Relaxed surfaces of ZrFeMn (Cmcm)

Miller indices refer to the conventional cell with roughly a = 5.1 Å, b = 8.9 Å, c = 8.3 Å. A slab's termination, or an adsorbate's site, needn't be the most stable one. Unless it was free, the lattice is the bulk crystal's, which may come from another functional.

A (116) slab (32 Fe, 32 Mn and 32 Zr atoms), relaxed in r2SCAN:
96
Lattice="5.0536 0 0 -0.1874 27.5059 0 0 0 25.1202" pbc="T T F"
Mn 3.736 4.284 7.359
Fe 1.205 4.23 7.676
Mn 4.858 17.189 7.725
Zr 4.88 12.698 7.798
Mn 4.968 1.978 7.92
Zr 4.883 21.671 7.977
Fe 2.336 23.062 8.007
Zr 4.871 24.643 8.006
Fe -0.036 9.593 8.086
Zr -0.043 6.713 8.338
Mn 1.144 15.096 8.486
Fe 3.691 15.057 8.645
Mn 1.111 27.336 8.707
Zr 2.475 8.506 8.903
Fe 3.68 27.354 8.893
Mn 2.404 12.982 9.131
Fe 2.489 5.527 9.161
Zr 2.409 17.573 9.324
Mn 2.364 25.248 9.348
Fe 4.889 19.128 9.407
Zr 2.498 2.435 9.466
Zr 2.371 20.655 9.465
Fe 1.082 10.952 9.785
Mn 3.684 10.961 9.765
Zr 5.012 4.233 10.107
Fe 1.155 23.194 10.128
Mn 3.667 23.181 10.128
Fe 0.015 1.268 10.407
Mn -0.054 8.839 10.378
Zr -0.074 13.515 10.648
Fe 2.434 15.007 10.711
Zr -0.101 16.568 10.801
Mn 4.906 21.161 10.843
Mn 1.202 6.794 10.937
Fe 3.704 6.778 10.946
Zr -0.163 25.733 10.864
Zr 2.547 0.039 11.402
Mn 2.508 4.666 11.556
Mn 1.169 19.075 11.586
Fe 3.722 19.096 11.586
Fe 2.371 24.569 11.825
Zr 2.469 9.334 11.852
Fe 4.977 10.841 11.984
Zr 2.452 12.367 12.079
Fe 1.208 2.567 12.189
Mn 3.763 2.596 12.185
Mn 2.415 17.021 12.25
Zr 2.387 21.629 12.34
Zr -0.142 23.39 12.784
Mn 0.016 0.493 12.874
Fe 1.223 14.946 12.934
Mn 3.722 14.918 12.939
Zr -0.02 5.148 13.044
Fe 2.509 6.674 13.139
Zr -0.037 8.181 13.271
Fe -0.126 20.45 13.299
Mn 1.076 25.944 13.538
Fe 3.576 25.924 13.539
Mn -0.076 12.849 13.568
Zr -0.115 17.475 13.722
Mn 1.229 10.72 14.187
Fe 3.781 10.736 14.178
Zr 2.533 0.947 14.324
Zr 2.408 19.287 14.261
Mn 2.392 23.858 14.282
Fe -0.002 2.507 14.414
Zr 2.506 3.999 14.475
Mn 2.487 8.675 14.745
Fe 2.417 16.245 14.718
Zr 2.473 13.28 15.017
Fe 1.089 21.825 14.997
Mn 3.631 21.838 14.997
Fe 1.351 6.563 15.339
Mn 3.802 6.553 15.359
Zr -0.066 15.078 15.658
Zr -0.126 24.364 15.659
Fe 2.409 25.892 15.718
Mn -0.12 19.771 15.776
Zr -0.164 27.447 15.8
Mn 0.027 4.534 15.989
Fe -0.058 11.987 15.963
Zr -0.043 9.009 16.223
Fe 3.618 17.665 16.231
Mn 1.134 17.683 16.418
Fe 3.795 2.46 16.479
Mn 1.288 2.42 16.636
Zr 2.474 10.801 16.786
Fe 2.468 7.922 17.036
Zr 2.427 20.375 17.119
Fe -0.092 21.957 17.118
Zr 2.415 23.348 17.148
Mn 2.517 15.535 17.204
Zr 2.605 4.815 17.326
Mn 2.626 0.327 17.4
Fe 1.225 13.285 17.449
Mn 3.747 13.23 17.765

A (154) slab (32 Fe, 32 Mn and 32 Zr atoms), relaxed in r2SCAN:
96
Lattice="12.0574 0 0 6.389 11.7899 0 0 0 25.5996" pbc="T T F"
Zr 1.498 0.169 7.774
Mn 12.511 3.106 7.811
Mn 7.048 4.421 8.004
Fe 10.345 10.19 8.091
Zr 11.238 5.822 8.33
Fe 12.04 8.61 8.383
Zr 12.761 11.43 8.414
Mn 10.969 1.209 8.499
Fe 2.824 2.702 8.489
Mn 5.392 2.495 8.619
Fe 14.028 6.96 8.588
Zr 4.568 8.343 8.851
Zr 4.299 5.255 9.019
Mn 15.654 11.108 9.106
Mn 3.795 0.568 9.4
Fe 6.996 6.491 9.378
Zr 8.264 2.101 9.459
Fe 8.888 5.037 9.649
Fe 6.098 10.861 9.627
Zr 9.51 7.91 9.657
Fe 10.896 3.458 9.837
Mn 14.071 9.25 9.778
Mn 8.579 10.63 10.037
Zr 13.524 4.674 10.108
Zr 1.113 1.585 10.389
Mn 12.424 7.362 10.443
Fe 3.825 2.8 10.607
Mn 6.94 8.703 10.716
Fe 5.772 1.221 10.817
Fe 14.954 7.122 10.84
Zr 11.457 10.113 10.802
Zr 6.442 4.122 10.946
Mn 10.874 5.567 11.094
Fe 14.079 11.472 11.066
Mn 5.369 6.887 11.232
Zr 10.361 0.942 11.36
Zr 16.38 9.631 11.622
Mn 9.29 3.646 11.727
Mn 3.793 4.994 11.909
Fe 7.009 10.875 11.948
Zr 8.288 6.443 12.064
Fe 11.782 3.426 12.194
Fe 8.956 9.288 12.178
Zr 3.242 0.403 12.299
Mn 7.73 1.824 12.333
Fe 10.9 7.749 12.413
Mn 2.229 3.176 12.602
Zr 13.598 8.984 12.67
Zr 13.186 5.918 12.93
Mn 12.498 11.726 12.998
Fe 15.885 7.153 13.188
Mn 12.666 1.287 13.267
Zr 5.096 2.708 13.301
Fe 5.771 5.613 13.422
Fe 15.002 11.475 13.407
Zr 6.438 8.458 13.536
Fe 7.718 4.027 13.653
Mn 10.934 9.907 13.692
Mn 17.494 11.256 13.873
Zr 10.404 5.271 13.979
Zr 10.035 2.17 14.241
Mn 9.358 8.015 14.368
Fe 12.705 3.43 14.535
Mn 15.91 9.335 14.507
Zr 8.284 10.779 14.654
Fe 2.566 1.891 14.783
Zr 3.269 4.788 14.799
Fe 11.83 7.78 14.761
Mn 7.787 6.199 14.885
Fe 4.513 0.312 14.993
Zr 7.225 1.527 15.211
Mn 14.36 7.539 15.158
Zr 13.261 10.228 15.492
Mn 6.148 4.272 15.564
Mn 12.713 5.652 15.822
Fe 15.888 11.443 15.764
Zr 5.216 6.991 15.943
Fe 8.629 4.041 15.973
Fe 5.839 9.865 15.951
Zr 12.131 1.011 16.142
Mn 4.542 2.544 16.2
Fe 7.73 8.411 16.222
Mn 11.131 3.793 16.495
Zr 10.428 9.647 16.582
Zr 10.159 6.558 16.75
Mn 2.946 0.617 16.981
Fe 12.756 7.942 17.013
Fe 5.514 0.41 17.11
Mn 9.427 1.903 17.101
Zr 1.967 3.471 17.187
Fe 14.745 6.292 17.218
Zr 15.547 9.08 17.27
Fe 4.382 4.712 17.509
Mn 7.679 10.481 17.596
Mn 7.884 0.005 17.789
Zr 6.841 2.945 17.825
